Relaxed surfaces of WLiCsO4 (I-4)

Miller indices refer to the conventional cell with roughly a = 5.8 Å, c = 8.6 Å. A slab's termination, or an adsorbate's site, needn't be the most stable one. Unless it was free, the lattice is the bulk crystal's, which may come from another functional.

A (112) slab (4 Cs, 4 Li, 16 O and 4 W atoms), relaxed in r2SCAN with the first 12 atoms held:
28
Lattice="5.9211 0 0 0 8.2374 0 0 0 28.0621" pbc="T T F"
O 1.56 5.144 12.167
Cs 2.961 0 12.551
W 2.961 4.119 12.551
Li 0 6.178 12.551
O 4.361 5.144 12.935
O 2.576 3.093 13.951
O 0.384 7.212 14.111
O 4.521 1.025 15.127
W 0 0 15.511
Li 2.961 2.059 15.511
Cs 0 4.119 15.511
O 1.4 1.025 15.895
O 0.264 6.944 8.415
O 4.896 1.248 9.173
Cs 0.091 4.201 9.587
W 0.156 8.215 9.617
Li 3.258 1.775 9.768
O 1.741 0.773 9.86
O 3.322 3.12 11.113
O 5.589 7.434 11.149
O 3.292 3.315 16.913
O 5.56 7.238 16.949
O 1.22 4.892 18.202
Li 5.624 5.894 18.294
W 2.804 4.096 18.445
Cs 2.87 0.082 18.475
O 3.986 5.367 18.89
O 2.697 2.826 19.647

A (112) slab (4 Cs, 4 Li, 16 O and 4 W atoms), relaxed in r2SCAN with the first 12 atoms held:
28
Lattice="5.8731 0 0 0 8.3738 0 0 0 28.039" pbc="T T F"
O 4.546 1.262 12.134
O 1.522 0.718 12.207
W 5.777 0 12.361
Li 2.84 2.093 12.361
Cs 5.777 4.187 12.361
O 5.596 7.655 13.977
O 2.585 2.925 14.062
O 4.41 4.905 15.143
O 1.561 5.449 15.07
Cs 2.792 0 15.297
W 2.792 4.187 15.297
Li 5.729 6.28 15.297
O 2.697 2.877 8.387
O 1.845 5.589 9.238
Cs 2.935 0.113 9.494
W 2.943 4.193 9.518
O 4.631 4.76 9.456
Li 0.098 5.963 9.618
O 5.588 7.168 11.055
O 2.653 3.543 11.157
O 2.637 3.488 16.938
O 5.385 7.3 16.851
O 1.511 0.714 17.974
Li 2.862 1.93 18.039
W 5.758 0.016 18.221
Cs 5.593 4.484 18.236
O 4.579 1.37 18.302
O 5.73 7.369 19.638

A (101) slab (6 Cs, 6 Li, 24 O and 6 W atoms), relaxed in r2SCAN with the first 16 atoms held:
42
Lattice="5.9211 0 0 0 10.1447 0 0 0 30.8038" pbc="T T F"
Cs 0 0.112 12.998
Cs 2.961 5.184 12.998
O 2.576 1.855 13.667
O 5.537 6.927 13.667
W 2.961 1.84 15.402
W 0 6.912 15.402
O 4.361 0.783 15.688
O 1.4 5.855 15.688
O 3.345 3.489 15.94
O 0.384 8.562 15.94
O 1.56 1.231 16.312
O 4.521 6.304 16.312
Li 0 0.167 16.604
Li 2.961 5.24 16.604
Cs 0 3.568 17.806
Cs 2.961 8.64 17.806
Cs 5.913 6.816 8.426
O 2.668 8.334 8.908
O 5.711 3.932 8.99
W 2.966 8.421 10.64
W 5.794 3.486 10.687
O 1.036 2.169 11.001
O 4.35 7.35 11.002
O 3.333 10.066 11.219
O 4.195 2.999 11.318
Li 2.818 1.738 11.414
O 1.523 7.82 11.511
O 0.376 4.943 11.597
Li 0.01 6.759 11.814
O 2.559 5.249 18.622
O 5.82 0.171 18.821
W 3.066 5.431 20.297
W 0.257 0.361 20.533
O 4.509 4.421 20.596
O 3.411 7.133 20.629
O 0.363 2.096 20.964
O 1.839 9.802 20.956
Li 0.25 3.935 21.088
Li 3.355 8.803 21.281
O 1.811 4.792 21.399
O 4.863 9.834 21.532
Cs 3.219 2.156 22.2
